Relaxed surfaces of BeZn3Se4 (I-42m)

Miller indices refer to the conventional cell with roughly a = 5.5 Å, c = 11.1 Å. A slab's termination, or an adsorbate's site, needn't be the most stable one. Unless it was free, the lattice is the bulk crystal's, which may come from another functional.

A (102) slab with H added as an adsorbate (4 Be, 1 H, 16 Se and 12 Zn atoms, net moment 1 μB), relaxed in RPBE with the first 16 atoms held:
33
Lattice="5.6624 0 0 0 15.9891 0 0 0 20.1897" pbc="T T F"
Se 1.456 4.032 5.593
Se 1.522 8.188 5.691
Se 1.584 11.819 5.678
Se 1.255 15.963 5.799
Zn 2.552 1.972 6.328
Zn 2.561 6.075 6.316
Zn 2.547 13.968 6.319
Be 2.561 9.991 6.394
Zn 0.164 3.995 7.706
Zn 0.118 8.018 7.734
Zn 0.103 11.982 7.655
Be 0.12 15.979 7.735
Se 4.228 10.008 7.813
Se 4.463 1.876 7.875
Se 4.446 14.105 7.855
Se 4.296 5.99 8.033
Se 1.468 15.98 9.654
Se 1.6 4.131 9.846
Se 1.591 7.856 9.829
Zn 2.947 2.076 9.895
Be 2.98 5.951 9.942
Se 1.379 11.948 9.875
Zn 2.929 13.921 9.924
Zn 2.921 9.955 10.027
Be 5.367 11.937 11.286
Zn 5.385 15.697 11.303
Zn 5.347 8.025 11.364
Se 3.992 6.114 11.929
Se 4.386 1.853 11.992
Se 4.382 10.157 12.017
Se 4.298 13.705 12.012
Zn 0.341 4.605 12.14
H 3.318 1.284 12.851

A (102) slab (4 Be, 16 Se and 12 Zn atoms), relaxed in RPBE with the first 16 atoms held:
32
Lattice="5.6624 0 0 0 15.9891 0 0 0 20.1897" pbc="T T F"
Se 1.456 4.032 5.593
Se 1.522 8.188 5.691
Se 1.584 11.819 5.678
Se 1.255 15.963 5.799
Zn 2.552 1.972 6.328
Zn 2.561 6.075 6.316
Zn 2.547 13.968 6.319
Be 2.561 9.991 6.394
Zn 0.164 3.995 7.706
Zn 0.118 8.018 7.734
Zn 0.103 11.982 7.655
Be 0.12 15.979 7.735
Se 4.228 10.008 7.813
Se 4.463 1.876 7.875
Se 4.446 14.105 7.855
Se 4.296 5.99 8.033
Se 1.466 0.003 9.656
Se 1.635 4.119 9.814
Se 1.614 7.879 9.833
Se 1.396 11.974 9.876
Zn 2.998 1.997 9.984
Be 2.951 6.007 9.953
Zn 2.935 10.001 10.035
Zn 2.95 13.962 9.955
Be 5.39 11.996 11.295
Zn 5.387 4.038 11.363
Zn 5.379 8.024 11.37
Zn 5.391 15.911 11.371
Se 4.084 6.029 11.891
Se 4.412 10.169 12.013
Se 4.351 13.798 11.999
Se 4.293 1.97 12.093
